Relaxed structures: PtCuS2

In PtCuS2, every Pt atom was replaced by Pd or Sn. Each began in the structure of PtCuS2, and the atoms and the lattice relaxed within its symmetry.

PtCuS2 (Pmna), relaxed in PBEsol (our DFT code):
{"group": "Pmna", "cell": {"a": 6.021, "b": 4.801, "c": 4.952}, "sites": [["Cu", "2a", 0, 0, 0], ["Pt", "2c", 0, 0.5, 0.5], ["S", "4g", 0.25, 0.2438, 0.25]]}

PtCuS2 (Pmna), relaxed in r2SCAN+SOC (our DFT code):
{"group": "Pmna", "cell": {"a": 6.093, "b": 4.83, "c": 4.965}, "sites": [["Cu", "2a", 0, 0, 0], ["Pt", "2c", 0, 0.5, 0.5], ["S", "4g", 0.25, 0.2453, 0.25]]}

PtCuS2 (Pmna), relaxed in MS-PBEl (VASP):
{"group": "Pmna", "cell": {"a": 6.06, "b": 4.875, "c": 4.982}, "sites": [["Cu", "2a", 0, 0, 0], ["Pt", "2c", 0, 0.5, 0.5], ["S", "4g", 0.25, 0.2483, 0.25]]}

PdCuS2 (Pmna), relaxed in PBEsol (our DFT code):
{"group": "Pmna", "cell": {"a": 5.989, "b": 4.813, "c": 4.973}, "sites": [["Cu", "2a", 0, 0, 0], ["Pd", "2c", 0, 0.5, 0.5], ["S", "4g", 0.25, 0.242, 0.25]]}

PdCuS2 (Pmna), relaxed in r2SCAN+SOC (our DFT code):
{"group": "Pmna", "cell": {"a": 6.075, "b": 4.824, "c": 5.009}, "sites": [["Cu", "2a", 0, 0, 0], ["Pd", "2c", 0, 0.5, 0.5], ["S", "4g", 0.25, 0.2419, 0.25]]}

PdCuS2 (Pmna), relaxed in MS-PBEl (VASP):
{"group": "Pmna", "cell": {"a": 6.051, "b": 4.89, "c": 5.018}, "sites": [["Cu", "2a", 0, 0, 0], ["Pd", "2c", 0, 0.5, 0.5], ["S", "4g", 0.25, 0.2446, 0.25]]}

SnCuS2 (Pmna), unstable to distortion according to a learned potential, relaxed in PBEsol (our DFT code):
{"group": "Pmna", "cell": {"a": 6.779, "b": 6.242, "c": 3.608}, "sites": [["Cu", "2a", 0, 0, 0], ["S", "4g", 0.25, 0.2104, 0.25], ["Sn", "2c", 0, 0.5, 0.5]]}

SnCuS2 (Pmna), unstable to distortion according to a learned potential, relaxed in r2SCAN+SOC (our DFT code):
{"group": "Pmna", "cell": {"a": 6.849, "b": 6.217, "c": 3.767}, "sites": [["Cu", "2a", 0, 0, 0], ["S", "4g", 0.25, 0.215, 0.25], ["Sn", "2c", 0, 0.5, 0.5]]}

SnCuS2 (Pmna), unstable to distortion according to a learned potential, relaxed in MS-PBEl (VASP):
{"group": "Pmna", "cell": {"a": 6.843, "b": 6.306, "c": 3.739}, "sites": [["Cu", "2a", 0, 0, 0], ["S", "4g", 0.25, 0.2122, 0.25], ["Sn", "2c", 0, 0.5, 0.5]]}

PdCuS2 (Pmna), held on the lattice of PtCuS2, relaxed in r2SCAN (our DFT code):
{"group": "Pmna", "cell": {"a": 6.089, "b": 4.827, "c": 4.974}, "sites": [["Cu", "2a", 0, 0, 0], ["Pd", "2c", 0, 0.5, 0.5], ["S", "4g", 0.25, 0.2419, 0.25]]}

PdCuS2 (Pmna), held on the lattice of PtCuS2, relaxed in PBEsol (our DFT code):
{"group": "Pmna", "cell": {"a": 6.021, "b": 4.801, "c": 4.952}, "sites": [["Cu", "2a", 0, 0, 0], ["Pd", "2c", 0, 0.5, 0.5], ["S", "4g", 0.25, 0.242, 0.25]]}

PdCuS2 (Pmna), held on the lattice of PtCuS2, relaxed in r2SCAN+SOC (our DFT code):
{"group": "Pmna", "cell": {"a": 6.093, "b": 4.83, "c": 4.965}, "sites": [["Cu", "2a", 0, 0, 0], ["Pd", "2c", 0, 0.5, 0.5], ["S", "4g", 0.25, 0.2419, 0.25]]}

PdCuS2 (Pmna), held on the lattice of PtCuS2, relaxed in MS-PBEl (VASP):
{"group": "Pmna", "cell": {"a": 6.06, "b": 4.875, "c": 4.982}, "sites": [["Cu", "2a", 0, 0, 0], ["Pd", "2c", 0, 0.5, 0.5], ["S", "4g", 0.25, 0.2442, 0.25]]}
